Relaxed structures: P63/mmc MoS2(0001) on I-42m Cu2CdGeTe4(103)

8 cells of MoS2(0001) on 1 of Cu2CdGeTe4(103), with [11-20] along [010]; the film is strained by −0.1% and −3.1% in the plane and +1.5% along its normal. The learned potential PET-MAD placed the film on the substrate, for up to three pairs of terminations. DFT then relaxed up to 6 Å on each side of the interface, with the rest of the substrate held and the rest of the film rigid, and the same atoms of each slab alone.

The interface (7 Cd, 14 Cu, 7 Ge, 32 Mo, 64 S and 28 Te atoms), relaxed in r2SCAN+rVV10:
152
Lattice="6.1527 0 0 -3.0763 10.991 0 0 0 60.48" pbc="T T F"
Te 1.356 1.466 6.651
Te -1.518 8.218 7.483
Ge -2.588 10.467 7.838
Te 4.886 4.279 8.269
Cu 3.491 6.329 8.681
Cd 3.135 2.147 8.762
Te 1.53 10.705 9.377
Cu -0.141 8.735 9.604
Te 1.401 6.702 9.976
Ge 0.008 4.538 10.515
Te 1.484 2.442 11.085
Cu -0.011 0.377 11.341
Te -1.474 9.409 11.697
Cd 3.076 7.142 12.189
Te 4.702 4.884 12.686
Cu 3.076 2.938 13.024
Te 4.527 0.844 13.267
Ge 0 9.725 13.859
Te 1.45 7.614 14.452
Cu 0 5.521 14.695
Te 1.626 3.575 15.033
Cd 0 1.317 15.53
Te -1.45 10.05 16.027
Cu 3.076 8.104 16.365
Te -1.626 6.011 16.608
Ge 3.076 3.9 17.201
Te 4.527 1.789 17.793
Cu 0 10.687 18.036
Te 1.626 8.741 18.374
Cd 0 6.483 18.871
Te 1.626 4.225 19.369
Cu 0 2.279 19.707
Te 1.45 0.186 19.949
Ge 3.076 9.066 20.542
Te -1.626 6.956 21.135
Cu 3.076 4.862 21.377
Te 4.702 2.917 21.715
Cd 3.076 0.658 22.213
Te 1.626 9.391 22.71
Cu 0 7.445 23.048
Te 1.45 5.352 23.291
Ge 0 3.242 23.883
Te 1.457 1.136 24.466
Cu 3.063 10.045 24.735
Te -1.476 8.055 25.023
Cd 3.056 5.801 25.606
Te 4.648 3.499 26.041
Cu 2.877 1.642 26.534
Te 1.378 10.568 26.599
Ge 0.062 8.334 27.131
Cu 0.4 3.943 27.579
Te 1.442 6.214 27.925
Cd 0.507 0.169 28.227
Te 1.93 2.419 28.768
Te -1.333 8.84 29.248
Cu 2.912 7.244 29.725
S 5.711 1.414 32.044
S 1.094 4.165 32.016
S 4.184 4.161 32.014
S -0.434 6.918 32.032
S 2.654 6.944 31.98
S 2.642 1.41 32.056
S -1.998 9.701 32.105
S 1.099 9.696 32.051
Mo 1.1 2.351 33.607
Mo 4.176 2.352 33.613
Mo -0.436 5.097 33.598
Mo 2.639 5.099 33.573
Mo -1.971 7.846 33.606
Mo 1.102 7.852 33.591
Mo -0.437 10.6 33.643
Mo 2.622 10.605 33.657
S 2.636 1.441 35.197
S 5.713 1.45 35.2
S 1.109 4.184 35.163
S 4.169 4.187 35.164
S -0.43 6.918 35.171
S 2.638 6.913 35.152
S -1.98 9.658 35.209
S 1.091 9.65 35.207
S 1.099 2.361 38.292
S 4.175 2.361 38.292
S -0.44 5.109 38.292
S 2.637 5.109 38.292
S -1.978 7.856 38.292
S 1.099 7.856 38.292
S -0.439 10.604 38.292
S 2.637 10.604 38.292
Mo 2.637 1.438 39.862
Mo 5.713 1.438 39.862
Mo 1.099 4.185 39.862
Mo 4.175 4.185 39.862
Mo -0.44 6.933 39.862
Mo 2.637 6.933 39.862
Mo -1.978 9.681 39.862
Mo 1.099 9.681 39.862
S 1.099 2.361 41.432
S 4.175 2.361 41.432
S -0.439 5.109 41.432
S 2.637 5.109 41.432
S -1.977 7.856 41.432
S 1.099 7.856 41.432
S -0.439 10.604 41.432
S 2.637 10.604 41.432
S 2.638 1.443 44.587
S 5.715 1.443 44.587
S 1.1 4.191 44.587
S 4.176 4.191 44.587
S -0.438 6.938 44.587
S 2.638 6.938 44.587
S -1.976 9.686 44.587
S 1.1 9.686 44.587
Mo 1.1 2.367 46.157
Mo 4.176 2.367 46.157
Mo -0.438 5.114 46.157
Mo 2.638 5.114 46.157
Mo -1.977 7.862 46.157
Mo 1.1 7.862 46.157
Mo -0.438 10.61 46.157
Mo 2.638 10.61 46.157
S 2.638 1.443 47.726
S 5.715 1.443 47.726
S 1.1 4.191 47.726
S 4.176 4.191 47.726
S -0.438 6.938 47.726
S 2.638 6.938 47.726
S -1.976 9.686 47.726
S 1.1 9.686 47.726
S 1.091 2.359 50.775
S 4.167 2.359 50.775
S -0.447 5.107 50.775
S 2.629 5.107 50.775
S -1.985 7.855 50.775
S 1.091 7.855 50.775
S -0.447 10.602 50.775
S 2.629 10.602 50.775
Mo 2.629 1.436 52.344
Mo 5.705 1.436 52.344
Mo 1.091 4.184 52.344
Mo 4.167 4.184 52.344
Mo -0.447 6.931 52.344
Mo 2.629 6.931 52.344
Mo -1.986 9.679 52.344
Mo 1.091 9.679 52.344
S 1.092 2.359 53.914
S 4.168 2.359 53.914
S -0.446 5.106 53.914
S 2.63 5.106 53.914
S -1.984 7.854 53.914
S 1.092 7.854 53.914
S -0.446 10.602 53.914
S 2.63 10.602 53.914

The strained slab of P63/mmc MoS2(0001) alone (32 Mo and 64 S atoms), relaxed in r2SCAN+rVV10:
96
Lattice="6.1527 0 0 -3.0763 10.991 0 0 0 35.84" pbc="T T F"
S 2.636 1.419 7.017
S 5.712 1.419 7.017
S 1.098 4.167 7.016
S 4.174 4.167 7.016
S -0.441 6.915 7.016
S 2.636 6.915 7.017
S -1.978 9.663 7.017
S 1.098 9.662 7.017
Mo 1.097 2.342 8.585
Mo 4.173 2.342 8.585
Mo -0.441 5.09 8.585
Mo 2.635 5.09 8.585
Mo -1.98 7.838 8.585
Mo 1.097 7.837 8.586
Mo -0.442 10.585 8.585
Mo 2.635 10.585 8.585
S 2.635 1.418 10.154
S 5.71 1.418 10.154
S 1.096 4.166 10.153
S 4.173 4.166 10.154
S -0.442 6.914 10.154
S 2.635 6.913 10.154
S -1.98 9.661 10.154
S 1.097 9.662 10.154
S 1.107 2.336 13.202
S 4.183 2.336 13.202
S -0.432 5.084 13.202
S 2.645 5.084 13.202
S -1.97 7.831 13.202
S 1.107 7.831 13.202
S -0.432 10.579 13.202
S 2.645 10.579 13.202
Mo 2.645 1.413 14.772
Mo 5.721 1.413 14.772
Mo 1.106 4.16 14.772
Mo 4.183 4.16 14.772
Mo -0.432 6.908 14.772
Mo 2.645 6.908 14.772
Mo -1.97 9.656 14.772
Mo 1.106 9.656 14.772
S 1.107 2.336 16.342
S 4.183 2.336 16.342
S -0.431 5.084 16.342
S 2.645 5.084 16.342
S -1.97 7.832 16.342
S 1.107 7.832 16.342
S -0.431 10.579 16.342
S 2.645 10.579 16.342
S 2.646 1.418 19.497
S 5.722 1.418 19.497
S 1.108 4.166 19.497
S 4.184 4.166 19.497
S -0.43 6.913 19.497
S 2.646 6.913 19.497
S -1.968 9.661 19.497
S 1.108 9.661 19.497
Mo 1.108 2.342 21.067
Mo 4.184 2.342 21.067
Mo -0.431 5.09 21.067
Mo 2.646 5.09 21.067
Mo -1.969 7.837 21.067
Mo 1.108 7.837 21.067
Mo -0.431 10.585 21.067
Mo 2.646 10.585 21.067
S 2.646 1.418 22.636
S 5.723 1.418 22.636
S 1.108 4.166 22.636
S 4.184 4.166 22.636
S -0.43 6.913 22.636
S 2.646 6.913 22.636
S -1.968 9.661 22.636
S 1.108 9.661 22.636
S 1.099 2.334 25.685
S 4.175 2.334 25.685
S -0.439 5.082 25.685
S 2.637 5.082 25.685
S -1.978 7.83 25.685
S 1.099 7.83 25.685
S -0.439 10.578 25.685
S 2.637 10.578 25.685
Mo 2.637 1.411 27.254
Mo 5.713 1.411 27.254
Mo 1.099 4.159 27.254
Mo 4.175 4.159 27.254
Mo -0.44 6.907 27.254
Mo 2.637 6.907 27.254
Mo -1.978 9.654 27.254
Mo 1.098 9.654 27.254
S 1.1 2.334 28.824
S 4.176 2.334 28.824
S -0.439 5.082 28.824
S 2.638 5.082 28.824
S -1.977 7.829 28.824
S 1.1 7.829 28.824
S -0.439 10.577 28.824
S 2.638 10.577 28.824

The interface (7 Cd, 14 Cu, 7 Ge, 32 Mo, 64 S and 28 Te atoms), relaxed in r2SCAN+rVV10:
152
Lattice="6.1527 0 0 -3.0763 10.991 0 0 0 60.48" pbc="T T F"
Te 1.83 9.963 6.583
Te 2.092 5.417 7.073
Cu 3.175 0.486 7.368
Cd 0.636 7.652 7.753
Te 1.257 1.73 8.183
Cu 0.455 4.257 8.467
Ge 3.171 10.418 8.772
Te -1.648 8.208 9.337
Cu 2.824 6.182 9.399
Te 4.619 4.325 9.961
Cd 3.081 1.967 10.368
Te 1.623 10.698 10.901
Cu -0.014 8.744 11.228
Te 1.45 6.663 11.513
Ge 0 4.559 12.079
Te 1.45 2.448 12.672
Cu 0 0.354 12.914
Te -1.45 9.4 13.252
Cd 3.076 7.142 13.749
Te 4.702 4.884 14.247
Cu 3.076 2.938 14.585
Te 4.527 0.844 14.827
Ge 0 9.725 15.42
Te 1.45 7.614 16.013
Cu 0 5.521 16.256
Te 1.626 3.575 16.593
Cd 0 1.317 17.091
Te -1.45 10.05 17.588
Cu 3.076 8.104 17.926
Te -1.626 6.011 18.169
Ge 3.076 3.9 18.762
Te 4.527 1.789 19.354
Cu 0 10.687 19.597
Te 1.626 8.741 19.935
Cd 0 6.483 20.432
Te 1.626 4.225 20.93
Cu 0 2.279 21.267
Te 1.45 0.186 21.51
Ge 3.076 9.066 22.103
Te -1.626 6.956 22.696
Cu 3.076 4.862 22.938
Te 4.702 2.917 23.276
Cd 3.056 0.683 23.778
Te 1.598 9.404 24.262
Cu -0.012 7.443 24.605
Te 1.463 5.364 24.848
Ge 0.001 3.261 25.465
Te 1.407 1.103 26.025
Cu 2.894 10.101 26.373
Te -1.548 8.158 26.538
Cd 3.239 5.676 27.064
Cu 3.47 1.474 27.357
Te 4.873 3.524 27.724
Ge 0.477 8.341 28.075
Te 1.547 10.573 28.509
Te 1.405 6.302 29.109
S 2.959 0.027 32.085
S 6.036 0.029 32.088
S 1.42 2.774 32.085
S 4.496 2.775 32.089
S -0.129 5.508 32.103
S 2.967 5.505 32.097
S -1.655 8.265 32.072
S 1.419 8.279 32.087
Mo 2.957 7.341 33.649
Mo -0.117 1.848 33.66
Mo 2.958 1.847 33.659
Mo 1.42 4.595 33.664
Mo 4.496 4.589 33.679
Mo -0.117 7.342 33.654
Mo -1.656 10.089 33.654
Mo 1.422 10.095 33.66
S 2.956 0.022 35.229
S 6.038 0.023 35.23
S 1.421 2.771 35.233
S 4.496 2.762 35.238
S -0.116 5.524 35.238
S 2.955 5.525 35.237
S -1.657 8.266 35.222
S 1.421 8.268 35.227
S -0.118 1.838 38.351
S 2.959 1.838 38.351
S 1.421 4.586 38.351
S 4.497 4.586 38.351
S -0.117 7.334 38.351
S 2.959 7.334 38.351
S -1.656 10.082 38.351
S 1.421 10.082 38.351
Mo 2.959 0.014 39.921
Mo 6.035 0.014 39.921
Mo 1.421 2.761 39.921
Mo 4.497 2.761 39.921
Mo -0.118 5.509 39.921
Mo 2.959 5.509 39.921
Mo -1.656 8.257 39.921
Mo 1.421 8.257 39.921
S -0.117 1.838 41.491
S 2.959 1.838 41.491
S 1.421 4.586 41.491
S 4.497 4.586 41.491
S -0.117 7.334 41.491
S 2.959 7.334 41.491
S -1.655 10.081 41.491
S 1.421 10.081 41.491
S 2.96 0.009 44.646
S 6.037 0.009 44.646
S 1.422 2.756 44.646
S 4.498 2.756 44.646
S -0.116 5.504 44.646
S 2.96 5.504 44.646
S -1.654 8.252 44.646
S 1.422 8.252 44.646
Mo -0.116 1.832 46.216
Mo 2.96 1.832 46.216
Mo 1.422 4.58 46.216
Mo 4.498 4.58 46.216
Mo -0.116 7.328 46.216
Mo 2.96 7.328 46.216
Mo -1.655 10.076 46.216
Mo 1.422 10.076 46.216
S 2.96 0.009 47.785
S 6.037 0.009 47.785
S 1.422 2.756 47.785
S 4.498 2.756 47.785
S -0.116 5.504 47.785
S 2.96 5.504 47.785
S -1.654 8.252 47.785
S 1.422 8.252 47.785
S -0.125 1.84 50.834
S 2.951 1.84 50.834
S 1.413 4.588 50.834
S 4.489 4.588 50.834
S -0.125 7.335 50.834
S 2.951 7.335 50.834
S -1.663 10.083 50.834
S 1.413 10.083 50.834
Mo 2.951 0.015 52.404
Mo 6.027 0.015 52.404
Mo 1.413 2.763 52.404
Mo 4.489 2.763 52.404
Mo -0.126 5.511 52.404
Mo 2.951 5.511 52.404
Mo -1.664 8.259 52.404
Mo 1.413 8.259 52.404
S -0.124 1.84 53.973
S 2.952 1.84 53.973
S 1.414 4.588 53.973
S 4.49 4.588 53.973
S -0.124 7.336 53.973
S 2.952 7.336 53.973
S -1.662 10.084 53.973
S 1.414 10.084 53.973
